Relaxed structures from a DFT study of C at the asymmetric 52.2° grain boundary (3 -4 0)/(2 -11 10) (Σ75) in fcc Cu

They can include metastable forms and reference structures, such as a clean host or a free molecule. Learned potentials proposed many of the starting structures, and made any amorphous part.

A form of the boundary (C8Cu247), relaxed in r2SCAN:
255
Lattice="9.1162 0 0.0011 2.1037 10.5187 -0.0017 2.5699 0.2669 30.3534" pbc="T T T"
Cu 0 0 0
Cu 9.814 3.504 0
Cu 1.41 7.009 -0.001
Cu 6.661 0.485 0.363
Cu 7.362 4 0.361
Cu 8.066 7.509 0.359
Cu 4.203 0.974 0.717
Cu 4.912 4.489 0.717
Cu 5.609 8 0.712
Cu 1.749 1.471 1.069
Cu 2.459 4.979 1.058
Cu 3.155 8.483 1.071
Cu 8.403 1.955 1.426
Cu 9.123 5.48 1.432
Cu 9.817 8.969 1.447
Cu 5.958 2.451 1.786
Cu 6.671 5.976 1.79
Cu 7.359 9.454 1.79
Cu 3.518 2.944 2.14
Cu 4.214 6.458 2.133
Cu 4.896 9.95 2.157
Cu 1.048 3.44 2.481
Cu 1.755 6.944 2.503
Cu 2.443 10.437 2.488
Cu 7.718 3.948 2.843
Cu 7.002 0.388 2.88
Cu 8.42 7.43 2.875
Cu 4.554 0.889 3.205
Cu 5.285 4.439 3.226
Cu 5.955 7.935 3.227
Cu 2.811 4.917 3.533
Cu 2.117 1.408 3.567
Cu 3.489 8.397 3.579
Cu 8.75 1.891 3.894
Cu 9.474 5.418 3.942
Cu 10.159 8.874 3.98
Cu 6.32 2.384 4.242
Cu 7.026 5.929 4.319
Cu 7.704 9.342 4.317
Cu 3.926 2.904 4.647
Cu 4.557 6.387 4.622
Cu 5.224 9.876 4.69
Cu 1.417 3.384 4.922
Cu 2.78 10.377 4.942
Cu 2.083 6.866 5.062
Cu 8.028 3.901 5.31
Cu 7.353 0.293 5.413
Cu 8.777 7.33 5.452
Cu 4.886 0.798 5.639
Cu 5.668 4.422 5.801
Cu 6.243 7.811 5.759
Cu 3.159 4.852 5.967
Cu 2.527 1.4 6.05
Cu 3.821 8.316 6.093
Cu 9.073 1.861 6.348
Cu 9.794 5.278 6.492
Cu 10.449 8.835 6.531
Cu 6.623 2.25 6.645
Cu 7.959 9.205 6.839
Cu 7.369 5.945 6.939
Cu 4.681 6.277 7.155
Cu 5.554 9.744 7.243
Cu 4.381 2.939 7.266
Cu 3.22 10.395 7.297
C 1.755 2.553 7.45
C 9.999 3.577 7.491
Cu 2.313 6.736 7.665
Cu 8.071 3.737 7.844
Cu 5.239 0.643 7.988
Cu 7.728 0.473 8.082
Cu 2.677 4.394 8.303
Cu 8.944 7.487 8.279
Cu 6.249 7.646 8.323
Cu 2.888 1.429 8.58
Cu 5.944 4.767 8.584
C 11.144 9.552 8.558
C 10.765 8.264 8.718
Cu 3.953 8.426 8.9
Cu 6.379 2.407 9.055
Cu 9.564 5.227 9.099
Cu 9.868 2.748 9.443
Cu 4.003 5.989 9.555
Cu 0.995 0.28 9.679
Cu 7.414 9.184 9.715
Cu 4.253 3.417 9.861
Cu 7.485 6.369 9.954
Cu 4.663 1.022 10.185
Cu 7.774 3.946 10.329
Cu 10.891 6.994 10.296
Cu 10.278 9.481 10.425
Cu 8.063 1.458 10.525
Cu 2.185 4.503 10.763
Cu 5.442 7.544 10.817
Cu 5.064 9.978 10.791
Cu 2.489 1.948 10.993
Cu 5.675 5.017 11.165
Cu 8.747 7.958 11.437
Cu 6.021 2.562 11.505
Cu 8.455 10.561 11.548
Cu 9.2 5.514 11.61
Cu 3.251 8.552 11.748
Cu 9.525 3.026 11.888
Cu 9.848 0.519 12.022
Cu 3.584 6.081 12.032
Cu 3.889 3.551 12.357
Cu 6.722 9.055 12.365
Cu 4.253 1.056 12.543
Cu 7.064 6.537 12.525
Cu 7.431 4.083 12.822
Cu 10.61 7.082 12.918
Cu 10.229 9.543 12.898
Cu 7.77 1.577 13.003
Cu 10.926 4.585 13.257
Cu 4.978 7.585 13.414
Cu 4.616 10.073 13.365
Cu 2.142 2.088 13.47
Cu 5.301 5.089 13.688
Cu 5.663 2.606 13.948
Cu 8.476 8.099 13.934
Cu 8.125 10.607 13.969
Cu 8.841 5.623 14.134
Cu 9.173 3.129 14.403
Cu 12.005 8.612 14.364
Cu 9.528 0.614 14.47
Cu 3.221 6.119 14.572
Cu 3.544 3.626 14.879
Cu 6.361 9.129 14.874
Cu 3.889 1.13 14.971
Cu 6.719 6.625 15.037
Cu 7.074 4.155 15.316
Cu 9.905 9.65 15.382
Cu 7.432 1.651 15.479
Cu 10.25 7.154 15.474
Cu 10.573 4.661 15.782
Cu 4.266 10.166 15.883
Cu 1.789 2.168 15.989
Cu 4.621 7.651 15.951
Cu 4.953 5.156 16.219
Cu 5.668 0.173 16.384
Cu 5.317 2.681 16.419
Cu 8.131 8.174 16.405
Cu 8.493 5.691 16.665
Cu 8.816 3.194 16.939
Cu 11.652 8.692 16.883
Cu 9.177 0.707 16.988
Cu 2.867 6.194 17.096
Cu 6.023 9.203 17.35
Cu 3.183 3.698 17.435
Cu 3.564 1.237 17.456
Cu 6.362 6.697 17.531
Cu 6.73 4.243 17.828
Cu 9.541 9.724 17.81
Cu 7.071 1.725 17.988
Cu 9.905 7.229 17.996
Cu 10.21 4.698 18.321
Cu 3.946 10.261 18.331
Cu 4.268 7.754 18.465
Cu 10.543 2.228 18.605
Cu 4.593 5.266 18.743
Cu 5.339 0.219 18.805
Cu 7.772 8.218 18.848
Cu 5.046 2.822 18.917
Cu 8.119 5.763 19.189
Cu 11.304 8.832 19.36
Cu 8.351 3.236 19.536
Cu 8.729 0.802 19.562
Cu 11.609 6.277 19.59
Cu 5.73 9.322 19.829
Cu 3.515 1.299 19.928
Cu 6.019 6.834 20.024
Cu 2.903 3.786 20.057
Cu 9.131 9.758 20.168
Cu 6.308 4.411 20.399
Cu 9.541 7.363 20.492
Cu 6.38 1.596 20.639
Cu 12.799 10.5 20.674
Cu 9.791 4.791 20.799
Cu 3.925 8.032 20.91
Cu 4.23 5.553 21.254
Cu 7.414 8.372 21.298
Cu 9.84 2.354 21.453
C 3.028 2.516 21.636
C 2.65 1.228 21.795
Cu 7.849 6.013 21.769
Cu 10.906 9.351 21.773
Cu 7.544 3.134 22.03
Cu 4.85 3.293 22.074
Cu 11.117 6.386 22.051
Cu 6.066 10.307 22.272
Cu 8.554 10.137 22.366
Cu 5.722 7.043 22.51
Cu 11.48 4.044 22.688
C 3.794 7.203 22.862
C 12.039 8.227 22.904
Cu 10.573 0.385 23.057
Cu 8.24 1.035 23.11
Cu 9.412 7.841 23.087
Cu 9.113 4.503 23.198
Cu 6.424 4.835 23.414
Cu 5.834 1.575 23.514
Cu 7.171 8.53 23.708
Cu 3.345 1.944 23.822
Cu 4 5.502 23.861
Cu 4.721 8.919 24.005
Cu 9.973 2.464 24.26
Cu 11.266 9.38 24.303
Cu 10.635 5.928 24.386
Cu 7.551 2.969 24.594
Cu 8.126 6.358 24.552
Cu 8.908 9.982 24.714
Cu 5.017 3.45 24.901
Cu 6.44 10.487 24.94
Cu 5.765 6.879 25.043
Cu 11.71 3.914 25.292
Cu 11.014 0.403 25.411
Cu 12.377 7.396 25.431
Cu 8.569 0.904 25.663
Cu 9.237 4.393 25.731
Cu 9.867 7.876 25.706
Cu 6.089 1.438 26.036
Cu 6.767 4.851 26.034
Cu 7.473 8.396 26.111
Cu 3.634 1.906 26.373
Cu 4.319 5.362 26.411
Cu 5.044 8.888 26.459
Cu 10.305 2.383 26.774
Cu 10.982 5.863 26.821
Cu 11.676 9.372 26.787
Cu 7.839 2.845 27.126
Cu 8.508 6.341 27.127
Cu 9.239 9.891 27.148
Cu 5.374 3.35 27.479
Cu 6.076 6.832 27.51
Cu 6.792 10.392 27.474
Cu 11.35 0.343 27.865
Cu 12.039 3.836 27.85
Cu 12.746 7.34 27.873
Cu 8.898 0.83 28.197
Cu 9.579 4.322 28.22
Cu 10.275 7.836 28.213
Cu 6.434 1.325 28.563
Cu 7.123 4.804 28.563
Cu 7.836 8.329 28.567
Cu 3.977 1.811 28.906
Cu 4.67 5.3 28.921
Cu 5.39 8.825 28.927
Cu 10.639 2.297 29.283
Cu 11.335 5.801 29.295
Cu 12.044 9.308 29.284
Cu 8.184 2.78 29.641
Cu 8.881 6.291 29.636
Cu 9.591 9.806 29.637
Cu 5.727 3.271 29.994
Cu 6.431 6.78 29.992
Cu 7.133 10.295 29.99
